Relaxed structures: NaRuF6

In NaRuF6, every Na atom was replaced by Li or K. Each began in the structure of NaRuF6, and the atoms and the lattice relaxed within its symmetry.

NaRuF6 (R-3), spin-polarized, relaxed in HSE06 (our DFT code) (doubtful: it relaxed to a cell whose proportions differ from the given one's by over 8%):
{"group": "R-3", "cell": {"a": 5.763, "c": 14.404}, "sites": [["F", "18f", 0.0391, 0.5834, 0.2409], ["Na", "3a", 0, 0, 0], ["Ru", "3b", 0, 0, 0.5]]}

NaRuF6 (R-3), spin-polarized, relaxed in HISS (our DFT code) (doubtful: it relaxed to a cell whose proportions differ from the given one's by over 8%):
{"group": "R-3", "cell": {"a": 5.795, "c": 14.395}, "sites": [["F", "18f", 0.0385, 0.5669, 0.2406], ["Na", "3a", 0, 0, 0], ["Ru", "3b", 0, 0, 0.5]]}

NaRuF6 (R-3), spin-polarized, relaxed in AM05 (SIESTA):
{"group": "R-3", "cell": {"a": 5.342, "c": 14.891}, "sites": [["F", "18f", 0.0051, 0.2887, 0.573], ["Na", "3a", 0, 0, 0], ["Ru", "3b", 0, 0, 0.5]]}

LiRuF6 (R-3), spin-polarized, relaxed in PBEsol (our DFT code):
{"group": "R-3", "cell": {"a": 5.218, "c": 13.496}, "sites": [["F", "18f", 0.0158, 0.4094, 0.2465], ["Li", "3a", 0, 0, 0], ["Ru", "3b", 0, 0, 0.5]]}

LiRuF6 (R-3), spin-polarized, relaxed in HISS (our DFT code):
{"group": "R-3", "cell": {"a": 5.297, "c": 13.443}, "sites": [["F", "18f", 0.0181, 0.4303, 0.2458], ["Li", "3a", 0, 0, 0], ["Ru", "3b", 0, 0, 0.5]]}

LiRuF6 (R-3), spin-polarized, relaxed in AM05 (SIESTA):
{"group": "R-3", "cell": {"a": 5.137, "c": 13.702}, "sites": [["F", "18f", 0.0193, 0.3882, 0.2458], ["Li", "3a", 0, 0, 0], ["Ru", "3b", 0, 0, 0.5]]}

KRuF6 (R-3), spin-polarized, relaxed in r2SCAN (our DFT code) (doubtful):
{"group": "R-3", "cell": {"a": 6.046, "c": 15.566}, "sites": [["F", "18f", 0.0383, 0.7693, 0.5692], ["K", "3a", 0, 0, 0], ["Ru", "3b", 0, 0, 0.5]]}

KRuF6 (R-3), spin-polarized, relaxed in PBEsol (our DFT code):
{"group": "R-3", "cell": {"a": 6.069, "c": 15.693}, "sites": [["F", "18f", 0.0421, 0.7726, 0.5687], ["K", "3a", 0, 0, 0], ["Ru", "3b", 0, 0, 0.5]]}

KRuF6 (R-3), spin-polarized, relaxed in HSE06 (our DFT code):
{"group": "R-3", "cell": {"a": 6.33, "c": 15.578}, "sites": [["F", "18f", 0.064, 0.585, 0.2353], ["K", "3a", 0, 0, 0], ["Ru", "3b", 0, 0, 0.5]]}

KRuF6 (R-3), spin-polarized, relaxed in HISS (our DFT code):
{"group": "R-3", "cell": {"a": 6.355, "c": 15.626}, "sites": [["F", "18f", 0.0608, 0.5518, 0.2348], ["K", "3a", 0, 0, 0], ["Ru", "3b", 0, 0, 0.5]]}

KRuF6 (R-3), spin-polarized, relaxed in AM05 (SIESTA) (doubtful: it relaxed to a cell whose proportions differ from the given one's by over 8%):
{"group": "R-3", "cell": {"a": 5.546, "c": 15.955}, "sites": [["F", "18f", 0.0377, 0.4168, 0.0985], ["K", "3a", 0, 0, 0], ["Ru", "3b", 0, 0, 0.5]]}
